Relaxed surfaces of HfP4Ni4 (P4/mmm)

Miller indices refer to the conventional cell with roughly a = 3.7 Å, c = 9.2 Å. A slab's termination, or an adsorbate's site, needn't be the most stable one. Unless it was free, the lattice is the bulk crystal's, which may come from another functional.

A (001) slab (1 Hf, 4 Ni and 4 P atoms), relaxed in RPBE:
9
Lattice="3.7432 0 0 0 3.7432 0 0 0 22.2268" pbc="T T F"
P 0 0 7.478
Ni 1.872 0 8.729
Ni 0 1.872 8.729
P 1.872 1.872 9.944
Hf 0 0 11.113
P 1.872 1.872 12.283
Ni 1.872 0 13.498
Ni 0 1.872 13.498
P 0 0 14.748

A (001) slab with CO2H added as an adsorbate (1 C, 1 H, 4 Hf, 16 Ni, 2 O and 16 P atoms), relaxed in RPBE with the first 20 atoms held:
40
Lattice="7.4864 0 0 0 7.4864 0 0 0 22.2268" pbc="T T F"
P 0 0 6.228
P 3.743 0 6.228
P 0 3.743 6.228
P 3.743 3.743 6.228
Ni 1.872 0 7.479
Ni 5.615 0 7.479
Ni 0 1.872 7.479
Ni 3.743 1.872 7.479
Ni 1.872 3.743 7.479
Ni 5.615 3.743 7.479
Ni 0 5.615 7.479
Ni 3.743 5.615 7.479
P 1.872 1.872 8.694
P 5.615 1.872 8.694
P 1.872 5.615 8.694
P 5.615 5.615 8.694
Hf 0 0 9.863
Hf 3.743 0 9.863
Hf 0 3.743 9.863
Hf 3.743 3.743 9.863
P 1.886 1.876 11.021
P 5.6 1.876 11.021
P 1.875 5.609 11.015
P 5.612 5.609 11.015
Ni 0 1.874 12.212
Ni 1.881 3.744 12.249
Ni 5.606 3.744 12.249
Ni 0 5.599 12.236
Ni 3.743 5.612 12.245
Ni 1.887 7.483 12.231
Ni 5.599 7.483 12.231
Ni 3.743 1.874 12.275
P 0 3.733 13.503
P 3.743 3.752 13.511
P 0 7.484 13.458
P 3.743 7.478 13.515
H 0 1.886 15.341
C 0 7.447 15.38
O 0 1.158 16.001
O 0 6.394 15.968

A (001) slab with CO2H added as an adsorbate (1 C, 1 H, 4 Hf, 16 Ni, 2 O and 16 P atoms), relaxed in RPBE with the first 20 atoms held:
40
Lattice="7.4864 0 0 0 7.4864 0 0 0 22.2268" pbc="T T F"
P 0 0 6.228
P 3.743 0 6.228
P 0 3.743 6.228
P 3.743 3.743 6.228
Ni 1.872 0 7.479
Ni 5.615 0 7.479
Ni 0 1.872 7.479
Ni 3.743 1.872 7.479
Ni 1.872 3.743 7.479
Ni 5.615 3.743 7.479
Ni 0 5.615 7.479
Ni 3.743 5.615 7.479
P 1.872 1.872 8.694
P 5.615 1.872 8.694
P 1.872 5.615 8.694
P 5.615 5.615 8.694
Hf 0 0 9.863
Hf 3.743 0 9.863
Hf 0 3.743 9.863
Hf 3.743 3.743 9.863
P 1.873 1.873 11.025
P 5.619 1.878 11.021
P 1.879 5.619 11.021
P 5.606 5.606 11.016
Ni 3.751 1.867 12.245
Ni 1.867 3.75 12.244
Ni 7.482 5.621 12.231
Ni 5.621 7.482 12.232
Ni 1.884 -0.001 12.257
Ni -0.001 1.883 12.258
Ni 5.614 3.745 12.258
Ni 3.746 5.614 12.258
P 0.004 0.001 13.458
P 3.756 0.004 13.513
P 3.734 3.734 13.498
P 0.004 3.756 13.512
O 7.312 7.305 15.148
O 1.387 1.343 15.911
C 0.541 0.506 16.104
H 0.2 0.153 17.096
